Relaxed structures: Fm-3m Al(110) on Pmn21 Te2SO7(110)

9 cells of Al(110) on 2 of Te2SO7(110), with [3-3-2] along [001]; the film is strained by +4.6% and −2.0% in the plane and −0.4% along its normal. The learned potential PET-MAD placed the film on the substrate, for up to three pairs of terminations. DFT then relaxed up to 6 Å on each side of the interface, with the rest of the substrate held and the rest of the film rigid, and the same atoms of each slab alone.

The strained slab of Fm-3m Al(110) alone (Al81), relaxed in r2SCAN+rVV10:
81
Lattice="-9.1958 0 0 -4.5979 -11.2205 0 0 0 25.6" pbc="T T F"
Al -8.746 -10.801 7.232
Al -11.3 -9.554 7.232
Al -4.659 -8.308 7.232
Al -7.213 -7.061 7.232
Al -9.768 -5.814 7.232
Al -3.126 -4.567 7.232
Al -5.68 -3.321 7.232
Al -8.235 -2.074 7.231
Al -1.593 -0.827 7.231
Al -13.344 -10.801 8.556
Al -6.702 -9.554 8.556
Al -9.257 -8.307 8.556
Al -11.811 -7.06 8.556
Al -5.17 -5.814 8.556
Al -7.724 -4.567 8.556
Al -10.279 -3.32 8.556
Al -3.637 -2.074 8.556
Al -6.192 -0.827 8.556
Al -8.747 -10.8 9.981
Al -11.301 -9.553 9.981
Al -4.66 -8.306 9.981
Al -7.214 -7.06 9.981
Al -9.769 -5.813 9.981
Al -3.127 -4.566 9.981
Al -5.682 -3.32 9.981
Al -8.236 -2.073 9.981
Al -1.594 -0.826 9.981
Al -13.346 -10.799 11.38
Al -6.705 -9.552 11.38
Al -9.259 -8.305 11.38
Al -11.813 -7.059 11.38
Al -5.172 -5.812 11.38
Al -7.726 -4.565 11.38
Al -10.281 -3.318 11.38
Al -3.639 -2.072 11.38
Al -6.194 -0.825 11.38
Al -8.749 -10.797 12.795
Al -11.303 -9.551 12.795
Al -4.662 -8.304 12.795
Al -7.216 -7.057 12.795
Al -9.771 -5.811 12.795
Al -3.129 -4.564 12.795
Al -5.684 -3.317 12.795
Al -8.238 -2.07 12.795
Al -1.597 -0.824 12.795
Al -13.348 -10.796 14.224
Al -6.706 -9.549 14.224
Al -9.261 -8.303 14.224
Al -11.815 -7.056 14.224
Al -5.174 -5.809 14.224
Al -7.728 -4.562 14.224
Al -10.283 -3.316 14.224
Al -3.641 -2.069 14.224
Al -6.195 -0.822 14.224
Al -8.749 -10.795 15.584
Al -11.304 -9.549 15.584
Al -4.662 -8.302 15.584
Al -7.217 -7.055 15.584
Al -9.771 -5.808 15.584
Al -3.13 -4.562 15.584
Al -5.684 -3.315 15.584
Al -8.238 -2.068 15.584
Al -1.597 -0.821 15.584
Al -13.351 -10.793 17.051
Al -6.71 -9.546 17.051
Al -9.264 -8.299 17.051
Al -11.819 -7.052 17.051
Al -5.177 -5.806 17.051
Al -7.731 -4.559 17.051
Al -10.286 -3.312 17.051
Al -3.644 -2.066 17.051
Al -6.199 -0.819 17.051
Al -8.752 -10.79 18.344
Al -11.307 -9.544 18.344
Al -4.665 -8.297 18.344
Al -7.22 -7.05 18.344
Al -9.774 -5.803 18.344
Al -3.133 -4.557 18.344
Al -5.687 -3.31 18.344
Al -8.241 -2.063 18.344
Al -1.6 -0.817 18.344
